Relaxed surfaces of RuPtTe4 (P21/c)

Miller indices refer to the conventional cell with roughly a = 6.5 Å, b = 6.5 Å, c = 6.5 Å, beta = 90.3°. A slab's termination, or an adsorbate's site, needn't be the most stable one. Unless it was free, the lattice is the bulk crystal's, which may come from another functional.

A (010) slab (4 Pt, 4 Ru and 16 Te atoms), relaxed in r2SCAN+rVV10:
24
Lattice="6.5017 0 0 -0.0329 6.5173 0 0 0 25.9664" pbc="T T F"
Te 2.23 4.187 7.215
Te 5.521 5.611 7.21
Pt 3.17 6.478 8.204
Ru 6.475 3.352 8.253
Te 4.049 2.471 8.672
Te 0.743 0.856 8.835
Te 0.834 4.12 10.494
Te 4.169 5.675 10.599
Pt 3.321 3.228 11.358
Ru 0.04 6.487 11.361
Te 2.441 0.785 12.146
Te 5.785 2.374 12.197
Te 2.425 4.044 13.82
Te 5.769 5.633 13.769
Ru 0.056 3.228 14.605
Pt 3.304 6.487 14.609
Te 4.185 2.416 15.367
Te 0.85 0.861 15.472
Te 0.727 4.114 17.131
Te 4.032 5.73 17.294
Ru 6.492 0.093 17.713
Pt 3.186 3.22 17.762
Te 2.247 0.929 18.752
Te 5.537 2.353 18.756

A (001) slab (4 Pt, 4 Ru and 16 Te atoms), relaxed in r2SCAN+rVV10:
24
Lattice="6.5017 0 0 0 6.5297 0 0 0 25.9548" pbc="T T F"
Te 2.439 2.298 7.176
Te 1.024 5.557 7.225
Ru 0.212 3.289 8.245
Pt 3.337 6.482 8.192
Te 4.233 4.036 8.669
Te 5.832 0.816 8.801
Te 0.858 4.177 10.507
Te 2.42 0.904 10.587
Ru 0.064 0.049 11.351
Pt 3.304 3.345 11.366
Te 4.166 5.773 12.115
Te 5.766 2.455 12.198
Te 2.418 2.508 13.839
Te 0.818 5.719 13.757
Pt 3.28 0.08 14.588
Ru 0.018 3.314 14.604
Te 5.726 0.912 15.448
Te 4.164 4.168 15.368
Te 0.752 4.08 17.154
Te 2.351 0.771 17.286
Ru 6.372 0.024 17.709
Pt 3.247 3.217 17.763
Te 5.56 2.292 18.73
Te 4.145 5.562 18.779

A (100) slab (4 Pt, 4 Ru and 16 Te atoms), relaxed in r2SCAN+rVV10 with the first 12 atoms held:
24
Lattice="6.5174 0 0 0 6.5297 0 0 0 25.8621" pbc="T T F"
Te 0.908 4.141 10.572
Te 4.167 5.654 10.572
Ru 0.033 0 11.361
Ru 3.292 3.265 11.361
Te 2.416 0.876 12.151
Te 5.675 2.389 12.151
Te 2.484 4.102 13.712
Te 5.742 5.692 13.712
Pt 3.308 0 14.612
Pt 0.049 3.265 14.612
Te 0.874 0.837 15.512
Te 4.132 2.428 15.512
Te 2.16 4.214 7.112
Te 5.419 5.58 7.112
Pt 6.366 3.356 8.209
Pt 3.107 6.439 8.209
Te 0.646 0.798 8.809
Te 3.905 2.467 8.809
Te 0.87 4.119 17.241
Te 4.129 5.675 17.241
Ru 0.036 0.058 17.718
Ru 3.295 3.206 17.718
Te 2.35 0.907 18.665
Te 5.608 2.358 18.665

A (102) slab (8 Pt, 8 Ru and 32 Te atoms), relaxed in r2SCAN+rVV10:
48
Lattice="6.5297 0 0 0 14.5158 0 0 0 26.0966" pbc="T T F"
Te 6.084 11.035 8.177
Te 5.02 14.432 8.21
Te 3.968 3.841 8.296
Te 1.797 13.782 8.306
Te 4.341 7.573 8.355
Pt 3.708 12.038 8.392
Ru 3.077 1.535 8.935
Te 1.01 6.141 8.895
Ru 0.099 8.607 8.968
Te 0.642 2.62 9.054
Te 2.577 9.734 9.125
Pt 6.487 13.006 10.126
Pt 3.32 5.778 10.195
Te 4.01 12.571 11.118
Te 4.118 1.818 11.182
Te 5.779 5.345 11.161
Te 5.738 9.088 11.241
Ru 6.506 2.886 11.594
Ru 3.332 10.081 11.658
Te 0.842 0.401 11.829
Te 2.407 3.963 12.021
Te 2.502 7.635 12.035
Te 0.933 11.251 11.982
Pt 0.032 7.237 13.038
Pt 3.297 0.004 13.058
Te 5.672 3.278 14.076
Te 4.198 10.506 14.114
Te 5.767 14.123 14.062
Te 4.107 6.841 14.268
Ru 0.067 11.677 14.439
Ru 3.242 4.356 14.503
Te 2.514 1.897 14.936
Te 0.853 5.424 14.915
Te 2.473 12.67 14.856
Te 0.745 9.187 14.978
Pt 0.055 1.464 15.901
Pt 3.222 8.752 15.971
Te 3.906 4.622 17.043
Te 5.842 12.024 16.971
Ru 3.364 13.15 17.129
Te 4.275 1.101 17.201
Ru 6.342 5.707 17.161
Pt 0.443 9.719 17.705
Te 1.076 14.185 17.741
Te 0.703 3.401 17.8
Te 5.062 7.975 17.79
Te 1.755 7.326 17.886
Te 2.819 10.722 17.919
